Relaxed structures from a DFT study of the reaction N-H* + SiMe(NMe2)3 → N-SiMe(NMe2)2* + HNMe2 (first ligand exchange) on β-Si3N4(0001) with 6.0 NH2 and 6.0 NH per nm²

They can include metastable forms and reference structures, such as a clean host or a free molecule. Learned potentials proposed many of the starting structures, and made any amorphous part.

A slab (C5H59N71Si46), relaxed in r2SCAN+rVV10 with the first 60 atoms held:
181
Lattice="13.1581 0 0 -6.5791 11.3953 0 0 0 27.5" pbc="T T F"
H 10.907 0.976 6
H 6.859 1.361 6
H 1.971 1.461 6
H 4.328 4.775 6
H 0.28 5.159 6
H 8.55 5.26 6
H -2.251 8.573 6
H 6.859 8.958 6
H 1.971 9.058 6
H 4.546 1.866 6.36
H -0.657 2.727 6.36
H 9.269 3.005 6.359
H -2.033 5.664 6.36
H 5.922 6.525 6.36
H 2.689 6.803 6.359
H 4.546 9.463 6.36
H -0.657 10.323 6.36
H -3.89 10.602 6.359
N 8.772 0 7.197
Si 10.487 0.212 7.197
Si 7.731 1.379 7.197
Si 1.52 2.207 7.197
N -0.203 2.392 7.197
N 4.609 2.426 7.197
N 8.752 2.779 7.197
N 2.193 3.798 7.197
Si 3.908 4.011 7.197
Si 1.152 5.177 7.197
Si 8.099 6.006 7.197
N -1.97 6.225 7.197
N 6.376 6.191 7.197
N 2.173 6.577 7.197
N -4.386 7.597 7.197
Si -2.672 7.809 7.197
Si 7.731 8.975 7.197
Si 1.52 9.804 7.197
N -0.203 9.989 7.197
N 4.609 10.023 7.197
N -4.406 10.375 7.197
N 4.386 0 8.649
N 10.985 1.02 8.649
N 1.97 1.372 8.649
N 6.783 1.406 8.649
Si 5.059 1.591 8.649
Si -1.152 2.42 8.649
Si 9.251 3.586 8.649
N -2.193 3.799 8.649
N 4.406 4.818 8.649
N 0.203 5.205 8.649
N 8.549 5.171 8.649
Si -1.52 5.389 8.649
Si 5.427 6.218 8.649
Si 2.672 7.384 8.649
N 4.386 7.597 8.649
N -2.173 8.617 8.649
N 1.97 8.969 8.649
N 6.782 9.003 8.649
Si 5.059 9.188 8.649
Si -1.152 10.017 8.649
Si -3.908 11.183 8.649
Si 10.492 0.2 10.101
Si 7.739 1.389 10.1
Si 1.506 2.208 10.102
N -0.218 2.392 10.094
N 4.614 2.413 10.092
N 8.761 2.791 10.093
N 2.192 3.8 10.131
Si 3.913 3.998 10.1
Si 1.159 5.19 10.103
Si 8.085 6.007 10.101
N -1.961 6.212 10.095
N 6.36 6.191 10.094
N 2.181 6.593 10.097
N -4.386 7.598 10.131
Si -2.665 7.797 10.101
Si 7.737 8.987 10.101
Si 1.506 9.801 10.111
N -0.219 9.986 10.095
N 4.614 10.008 10.096
N -4.401 10.389 10.093
N 2.192 11.392 10.13
Si 5.073 1.582 11.549
N 10.99 1.002 11.553
N 1.949 1.377 11.557
N 6.792 1.424 11.551
Si -1.162 2.407 11.556
Si 9.251 3.603 11.552
N -2.189 3.799 11.645
N 4.413 4.797 11.555
N 0.219 5.223 11.56
N 8.533 5.174 11.553
Si -1.502 5.386 11.557
Si 5.416 6.205 11.555
Si 2.666 7.401 11.559
N -2.168 8.598 11.554
N 1.942 8.971 11.579
N 6.792 9.017 11.555
Si 5.072 9.185 11.558
Si -1.166 10.006 11.554
Si -3.915 11.199 11.554
N -2.197 11.393 11.64
N 4.385 7.596 11.654
N -0.158 2.418 12.939
N 4.558 2.438 12.932
N 8.761 2.728 12.931
N 6.424 6.219 12.935
N -2.017 6.251 12.937
N 2.194 6.51 12.945
N -0.167 10.037 12.938
N 4.553 10.053 12.94
N -4.405 10.321 12.935
Si 10.469 0.237 13.019
Si 7.724 1.374 13.011
Si 1.535 2.206 13.023
Si 3.902 4.01 13.012
Si 1.145 5.154 13.024
Si 8.118 6.004 13.017
Si -2.684 7.822 13.015
Si 7.726 8.958 13.014
Si 1.527 9.819 13.046
N 8.764 0.008 13.171
N 2.197 3.795 13.188
N 8.77 7.594 13.18
H 4.148 1.806 13.618
H 9.517 2.671 13.614
H -0.507 3.079 13.632
H -2.425 5.618 13.624
H 2.984 6.406 13.583
H 6.083 6.892 13.62
H 4.168 9.424 13.64
H -3.647 10.274 13.616
H -0.519 10.71 13.617
H 1.783 7.953 14.302
N 10.878 1.138 14.432
N 6.737 1.341 14.432
N 2.097 1.373 14.43
N 4.373 4.903 14.413
N 0.144 5.098 14.431
N 8.678 5.175 14.425
N -2.248 8.732 14.414
N 6.722 8.901 14.423
H 6.082 2.104 14.538
H 5.36 5.095 14.524
H -1.269 8.944 14.54
N 1.963 8.944 14.478
H 6.095 9.684 14.55
H 1.782 0.424 14.567
H 11.855 1.325 14.604
H 8.384 4.219 14.56
H -0.51 5.858 14.557
H 10.42 0.723 15.238
H 7.29 1.221 15.271
H 2.036 1.911 15.284
H 3.958 4.578 15.275
H 0.655 4.919 15.285
H 8.627 5.708 15.282
H -2.671 8.416 15.275
H 7.231 8.707 15.276
H 3.375 7.049 15.652
H 4.495 9.217 16.021
H -0.269 10.782 15.96
Si 1.768 9.347 16.142
H 2.499 5.851 16.608
C 2.95 6.856 16.634
H -0.624 9.19 16.628
C 0.096 10.012 16.642
N 2.966 10.542 16.588
H 5.065 10.792 16.583
C 4.311 10.011 16.747
N 1.969 7.851 16.993
H 8.294 0.634 17.392
H 3.782 6.816 17.356
H 10.019 0.988 17.481
C 9.273 0.187 17.563
H 0.086 10.432 17.65
H 4.479 9.591 17.752
C 1.483 7.663 18.342
H 1.01 6.677 18.451
H 0.738 8.415 18.6
H 2.725 11.22 18.604
H 2.292 7.718 19.087

A slab (C5H59N71Si46), relaxed in r2SCAN+rVV10 with the first 60 atoms held:
181
Lattice="13.1581 0 0 -6.5791 11.3953 0 0 0 27.5" pbc="T T F"
H 10.907 0.976 6
H 6.859 1.361 6
H 1.971 1.461 6
H 4.328 4.775 6
H 0.28 5.159 6
H 8.55 5.26 6
H -2.251 8.573 6
H 6.859 8.958 6
H 1.971 9.058 6
H 4.546 1.866 6.36
H -0.657 2.727 6.36
H 9.269 3.005 6.359
H -2.033 5.664 6.36
H 5.922 6.525 6.36
H 2.689 6.803 6.359
H 4.546 9.463 6.36
H -0.657 10.323 6.36
H -3.89 10.602 6.359
N 8.772 0 7.197
Si 10.487 0.212 7.197
Si 7.731 1.379 7.197
Si 1.52 2.207 7.197
N -0.203 2.392 7.197
N 4.609 2.426 7.197
N 8.752 2.779 7.197
N 2.193 3.798 7.197
Si 3.908 4.011 7.197
Si 1.152 5.177 7.197
Si 8.099 6.006 7.197
N -1.97 6.225 7.197
N 6.376 6.191 7.197
N 2.173 6.577 7.197
N -4.386 7.597 7.197
Si -2.672 7.809 7.197
Si 7.731 8.975 7.197
Si 1.52 9.804 7.197
N -0.203 9.989 7.197
N 4.609 10.023 7.197
N -4.406 10.375 7.197
N 4.386 0 8.649
N 10.985 1.02 8.649
N 1.97 1.372 8.649
N 6.783 1.406 8.649
Si 5.059 1.591 8.649
Si -1.152 2.42 8.649
Si 9.251 3.586 8.649
N -2.193 3.799 8.649
N 4.406 4.818 8.649
N 0.203 5.205 8.649
N 8.549 5.171 8.649
Si -1.52 5.389 8.649
Si 5.427 6.218 8.649
Si 2.672 7.384 8.649
N 4.386 7.597 8.649
N -2.173 8.617 8.649
N 1.97 8.969 8.649
N 6.782 9.003 8.649
Si 5.059 9.188 8.649
Si -1.152 10.017 8.649
Si -3.908 11.183 8.649
Si 10.491 0.199 10.099
Si 7.739 1.388 10.101
Si 1.507 2.208 10.101
N -0.217 2.392 10.092
N 4.615 2.413 10.093
N 8.76 2.791 10.092
N 2.193 3.8 10.131
Si 3.913 3.998 10.1
Si 1.159 5.19 10.1
Si 8.085 6.007 10.101
N -1.962 6.212 10.093
N 6.359 6.191 10.095
N 2.181 6.594 10.097
N -4.386 7.598 10.131
Si -2.665 7.798 10.102
Si 7.737 8.987 10.101
Si 1.506 9.8 10.113
N -0.219 9.985 10.097
N 4.613 10.007 10.096
N -4.399 10.388 10.093
N 2.192 11.391 10.131
N 10.988 1.004 11.546
N 1.954 1.375 11.554
N 6.792 1.423 11.552
Si 5.074 1.584 11.552
Si -1.163 2.406 11.552
Si 9.25 3.602 11.552
N -2.19 3.799 11.643
N 4.41 4.799 11.556
N 0.216 5.224 11.553
N 8.531 5.174 11.554
Si -1.505 5.386 11.554
Si 5.416 6.206 11.556
Si 2.664 7.4 11.562
N -2.167 8.599 11.556
N 1.942 8.97 11.582
N 6.791 9.016 11.555
Si 5.071 9.185 11.559
Si -1.161 10.005 11.56
Si -3.912 11.197 11.554
N -2.193 11.393 11.646
N 4.383 7.596 11.656
N -0.157 2.413 12.933
N 4.562 2.445 12.936
N 8.759 2.729 12.932
N 6.421 6.218 12.938
N -2.022 6.251 12.934
N -0.162 10.03 12.948
N 4.557 10.059 12.938
N -4.405 10.32 12.934
Si 10.47 0.24 13.012
Si 7.723 1.374 13.012
Si 1.536 2.202 13.018
Si 3.899 4.015 13.014
Si 1.139 5.148 13.016
Si 8.116 6.004 13.018
N 2.188 6.509 12.952
Si -2.687 7.822 13.016
Si 7.724 8.958 13.014
Si 1.533 9.817 13.054
N 8.765 0.009 13.173
N 2.194 3.793 13.183
N 8.768 7.594 13.18
H 4.15 1.812 13.621
H 9.518 2.67 13.612
H -0.502 3.084 13.618
H -2.436 5.617 13.617
H 2.994 6.382 13.568
H 6.083 6.897 13.619
H 4.176 9.432 13.644
H -3.649 10.274 13.616
H -0.513 10.707 13.624
H 1.912 7.957 14.303
N 10.881 1.157 14.412
N 6.732 1.335 14.43
N 2.098 1.372 14.426
N 4.342 4.926 14.414
N 0.115 5.059 14.402
N 8.679 5.175 14.425
N -2.25 8.731 14.416
N 6.721 8.901 14.423
H 6.078 2.098 14.539
H 5.321 5.139 14.542
H -0.541 5.814 14.548
H -1.274 8.955 14.541
N 2.014 8.957 14.486
H 1.785 0.422 14.565
H 11.86 1.342 14.576
H 8.382 4.219 14.559
H 6.089 9.678 14.555
H 10.432 0.745 15.223
H 7.279 1.204 15.272
H 2.045 1.909 15.28
H 3.91 4.622 15.275
H 0.59 4.817 15.259
H 8.621 5.708 15.282
H -2.676 8.424 15.279
H 7.221 8.691 15.276
H 2.202 6.484 15.646
Si 1.908 9.391 16.15
H -0.229 10.757 16.051
H 4.644 9.339 16.227
H -0.465 9.091 16.57
N 3.036 10.623 16.632
H 5.112 11.019 16.554
C 2.137 6.62 16.723
C 0.198 9.957 16.659
C 4.417 10.216 16.833
H 1.159 6.234 17.06
N 2.344 7.997 17.086
H 9.894 1.234 17.219
H 2.909 5.987 17.183
H 8.225 0.663 17.288
C 9.261 0.368 17.453
H 0.169 10.268 17.707
H 4.619 9.955 17.884
H 9.383 0.167 18.531
C 2.359 8.171 18.525
H 2.505 9.22 18.787
H 3.177 7.595 18.978
H 1.42 7.836 18.997

A slab (C5H59N71Si46), relaxed in r2SCAN+rVV10 with the first 60 atoms held:
181
Lattice="13.1581 0 0 -6.5791 11.3953 0 0 0 27.5" pbc="T T F"
H 10.907 0.976 6
H 6.859 1.361 6
H 1.971 1.461 6
H 4.328 4.775 6
H 0.28 5.159 6
H 8.55 5.26 6
H -2.251 8.573 6
H 6.859 8.958 6
H 1.971 9.058 6
H 4.546 1.866 6.36
H -0.657 2.727 6.36
H 9.268 3.005 6.359
H -2.033 5.664 6.36
H 5.922 6.525 6.36
H 2.69 6.803 6.359
H 4.546 9.463 6.36
H -0.657 10.323 6.36
H -3.89 10.602 6.359
N 8.772 0 7.197
Si 10.487 0.212 7.197
Si 7.731 1.378 7.197
Si 1.52 2.207 7.197
N -0.203 2.392 7.197
N 4.609 2.426 7.197
N 8.752 2.779 7.197
N 2.193 3.798 7.197
Si 3.908 4.011 7.197
Si 1.152 5.177 7.197
Si 8.099 6.006 7.197
N -1.97 6.225 7.197
N 6.376 6.19 7.197
N 2.173 6.577 7.197
N -4.386 7.597 7.197
Si -2.672 7.809 7.197
Si 7.731 8.975 7.197
Si 1.52 9.804 7.197
N -0.203 9.989 7.197
N 4.609 10.023 7.197
N -4.406 10.375 7.197
N 4.386 0 8.649
N 10.985 1.02 8.649
N 1.97 1.372 8.649
N 6.782 1.406 8.649
Si 5.059 1.591 8.649
Si -1.152 2.42 8.649
Si 9.251 3.586 8.649
N -2.193 3.798 8.649
N 4.406 4.818 8.649
N 0.203 5.205 8.649
N 8.549 5.171 8.649
Si -1.52 5.39 8.649
Si 5.427 6.218 8.649
Si 2.672 7.384 8.649
N 4.386 7.597 8.649
N -2.173 8.617 8.649
N 1.97 8.969 8.649
N 6.782 9.003 8.649
Si 5.059 9.188 8.649
Si -1.152 10.017 8.649
Si -3.908 11.183 8.649
Si 10.492 0.199 10.1
Si 7.739 1.387 10.1
Si 1.506 2.208 10.102
N -0.219 2.391 10.094
N 4.617 2.413 10.095
N 8.76 2.79 10.092
N 2.193 3.8 10.132
Si 3.914 3.998 10.101
Si 1.159 5.19 10.101
Si 8.084 6.007 10.101
N -1.963 6.211 10.094
N 6.359 6.192 10.095
N 2.181 6.594 10.097
N -4.387 7.597 10.131
Si -2.665 7.797 10.101
Si 7.737 8.987 10.102
Si 1.506 9.801 10.112
N -0.219 9.986 10.095
N 4.616 10.008 10.097
N -4.4 10.389 10.094
N 2.193 11.391 10.131
N 6.796 1.416 11.55
N 4.385 0 11.643
N 10.989 1.001 11.552
N 1.954 1.376 11.555
Si 5.079 1.584 11.554
Si -1.163 2.406 11.556
Si 9.244 3.6 11.552
N 10.964 3.795 11.648
N 4.41 4.803 11.556
N 0.215 5.219 11.555
N 8.531 5.174 11.553
Si -1.506 5.382 11.555
Si 5.415 6.208 11.556
Si 2.665 7.403 11.561
N -2.168 8.599 11.554
N 1.943 8.973 11.58
N 6.794 9.017 11.557
Si 5.075 9.189 11.561
Si -1.165 10.006 11.554
Si -3.911 11.198 11.554
N 4.384 7.601 11.659
N -0.153 2.418 12.934
N 4.573 2.451 12.936
N 8.739 2.73 12.931
N -2.021 6.247 12.934
N 6.422 6.219 12.937
N 2.186 6.508 12.943
N -0.167 10.03 12.937
N 4.568 10.064 12.946
N -4.402 10.32 12.936
Si 10.468 0.241 13.018
Si 7.716 1.365 13.019
Si 1.541 2.203 13.02
Si 3.903 4.016 13.016
Si 1.142 5.149 13.016
Si 8.116 6.003 13.018
Si -2.684 7.82 13.014
Si 7.728 8.958 13.016
Si 1.523 9.812 13.054
N 8.77 0 13.186
N 2.198 3.793 13.185
N 8.771 7.593 13.18
H 4.189 1.818 13.635
H 9.494 2.693 13.615
H -0.493 3.096 13.616
H -2.431 5.614 13.619
H 2.98 6.408 13.578
H 6.084 6.896 13.62
H 4.203 9.427 13.649
H -3.647 10.278 13.62
H -0.521 10.699 13.62
H 1.736 7.942 14.322
N 10.886 1.182 14.401
N 6.745 1.279 14.431
N 2.1 1.373 14.431
N 4.349 4.922 14.421
N 0.13 5.079 14.415
N 8.673 5.173 14.427
N -2.233 8.72 14.417
N 6.732 8.891 14.429
H 5.332 5.122 14.541
H -0.523 5.838 14.547
H -1.246 8.913 14.516
N 1.935 8.93 14.484
H 1.782 0.424 14.566
H 11.851 1.4 14.594
H 8.356 4.225 14.568
H 6.1 9.664 14.582
H 6.116 2.025 14.68
H 7.191 0.827 15.219
H 10.345 1.016 15.235
H 2.027 1.911 15.283
H 3.935 4.583 15.279
H 0.63 4.883 15.271
H 8.621 5.713 15.28
H -2.626 8.37 15.281
H 7.238 8.668 15.276
H 2.437 6.498 15.667
H 4.436 10.553 15.941
Si 2.214 9.333 16.13
H 4.58 8.821 16.203
H -0.501 9.537 16.364
C 4.009 9.711 16.487
H -0.777 11.275 16.541
C 2.362 6.639 16.743
N 1.242 10.647 16.705
C -0.181 10.428 16.903
H 1.743 5.828 17.149
N 1.784 7.926 17.067
H 3.375 6.513 17.165
H 7.814 1.27 17.311
H 9.394 0.481 17.36
C 8.33 0.326 17.533
H 4.173 9.875 17.556
H -0.425 10.277 17.965
C 1.696 8.097 18.506
H 8.189 0.129 18.608
H 1.294 9.079 18.755
H 1.032 7.34 18.94
H 2.675 7.996 19.004

A slab (C5H59N71Si46), relaxed in r2SCAN+rVV10 with the first 60 atoms held:
181
Lattice="13.1581 0 0 -6.5791 11.3953 0 0 0 27.5" pbc="T T F"
H 10.907 0.976 6
H 6.859 1.361 6
H 1.971 1.461 6
H 4.328 4.775 6
H 0.28 5.159 6
H 8.55 5.26 6
H -2.251 8.573 6
H 6.859 8.958 6
H 1.971 9.058 6
H 4.546 1.866 6.36
H -0.657 2.727 6.36
H 9.269 3.005 6.359
H -2.033 5.664 6.36
H 5.922 6.525 6.36
H 2.689 6.803 6.359
H 4.546 9.463 6.36
H -0.657 10.323 6.36
H -3.89 10.602 6.359
N 8.772 0 7.197
Si 10.487 0.212 7.197
Si 7.731 1.379 7.197
Si 1.52 2.207 7.197
N -0.203 2.392 7.197
N 4.609 2.426 7.197
N 8.752 2.779 7.197
N 2.193 3.798 7.197
Si 3.908 4.011 7.197
Si 1.152 5.177 7.197
Si 8.099 6.006 7.197
N -1.97 6.225 7.197
N 6.376 6.191 7.197
N 2.173 6.577 7.197
N -4.386 7.597 7.197
Si -2.672 7.809 7.197
Si 7.731 8.975 7.197
Si 1.52 9.804 7.197
N -0.203 9.989 7.197
N 4.609 10.023 7.197
N -4.406 10.375 7.197
N 4.386 0 8.649
N 10.985 1.02 8.649
N 1.97 1.372 8.649
N 6.783 1.406 8.649
Si 5.059 1.591 8.649
Si -1.152 2.42 8.649
Si 9.251 3.586 8.649
N -2.193 3.799 8.649
N 4.406 4.818 8.649
N 0.203 5.205 8.649
N 8.549 5.171 8.649
Si -1.52 5.389 8.649
Si 5.427 6.218 8.649
Si 2.672 7.384 8.649
N 4.386 7.597 8.649
N -2.173 8.617 8.649
N 1.97 8.969 8.649
N 6.782 9.003 8.649
Si 5.059 9.188 8.649
Si -1.152 10.017 8.649
Si -3.908 11.183 8.649
Si 10.492 0.199 10.101
Si 7.74 1.388 10.099
Si 1.505 2.209 10.101
N -0.22 2.392 10.095
N 4.616 2.414 10.093
N 8.762 2.791 10.094
N 2.192 3.8 10.13
Si 3.913 3.998 10.1
Si 1.159 5.19 10.101
Si 8.086 6.007 10.102
N -1.962 6.211 10.095
N 6.36 6.191 10.095
N 2.181 6.593 10.097
N -4.386 7.597 10.131
Si -2.665 7.797 10.101
Si 7.737 8.987 10.101
Si 1.506 9.8 10.111
N -0.218 9.986 10.094
N 4.615 10.007 10.097
N -4.4 10.389 10.093
N 2.193 11.391 10.131
N 6.797 1.421 11.547
N 4.385 0.003 11.639
N 10.988 1 11.555
N 1.953 1.376 11.553
Si 5.08 1.586 11.552
Si -1.165 2.405 11.557
Si 9.245 3.6 11.557
N 4.41 4.8 11.555
N 0.215 5.221 11.556
N 8.532 5.175 11.555
Si -1.506 5.385 11.558
Si 5.417 6.205 11.556
Si 2.666 7.4 11.559
N -2.168 8.601 11.554
N 1.939 8.968 11.579
N 6.794 9.018 11.556
Si 5.074 9.184 11.559
Si -1.165 10.009 11.552
Si -3.91 11.2 11.551
N 10.964 3.797 11.652
N 4.385 7.596 11.656
N -0.154 2.417 12.934
N 4.571 2.45 12.934
N 8.742 2.731 12.939
N 6.422 6.218 12.939
N -2.017 6.254 12.939
N 2.193 6.505 12.946
N -0.171 10.039 12.937
N 4.556 10.052 12.94
N -4.401 10.324 12.933
Si 10.469 0.232 13.021
Si 7.716 1.366 13.018
Si 1.539 2.202 13.018
Si 3.902 4.014 13.014
Si 1.143 5.147 13.017
Si 8.118 6.006 13.019
Si -2.684 7.826 13.015
Si 7.728 8.964 13.015
Si 1.521 9.817 13.048
N 8.767 0.003 13.18
N 2.197 3.791 13.181
N -4.387 7.597 13.181
H 4.182 1.816 13.63
H 9.494 2.686 13.626
H -0.5 3.084 13.622
H -2.43 5.621 13.623
H 2.989 6.38 13.576
H 6.088 6.902 13.617
H 4.176 9.426 13.646
H -3.647 10.282 13.617
H -0.515 10.735 13.598
H 1.853 7.922 14.2
N 10.913 1.14 14.417
N 6.728 1.267 14.416
N 2.097 1.373 14.429
N 4.336 4.925 14.418
N 0.138 5.073 14.419
N 8.677 5.178 14.429
N -2.244 8.739 14.417
N 6.734 8.901 14.426
N 1.953 8.914 14.454
H -1.263 8.961 14.517
H 1.779 0.423 14.565
H 11.892 1.331 14.566
H 8.366 4.228 14.569
H 5.316 5.132 14.556
H -0.515 5.828 14.568
H 6.078 9.652 14.583
H 6.089 2.001 14.672
H 7.133 0.768 15.195
H 10.452 0.848 15.266
H 2.024 1.911 15.282
H 3.898 4.614 15.274
H 0.628 4.838 15.271
H 8.623 5.717 15.282
H 4.185 7.796 15.309
H -2.641 8.395 15.28
H 7.229 8.661 15.273
Si 1.778 9.116 16.15
H -0.395 7.823 16.287
C 4.208 7.831 16.397
H 1.022 6.834 16.59
H 8.533 1.272 16.709
H 5.242 8.033 16.703
H -0.806 10.152 16.74
N 1.236 10.669 16.702
H 3.947 6.828 16.776
C 0.58 7.817 16.778
N 3.32 8.858 16.904
H 9.753 0.005 16.993
H 6.098 0.465 17
C 8.721 0.299 17.185
C -0.113 10.849 17.212
H 0.42 7.905 17.856
H 8.617 0.444 18.271
H -0.164 10.705 18.302
C 3.363 8.909 18.354
H 4.353 9.231 18.703
H 2.626 9.614 18.741
H 3.16 7.927 18.811
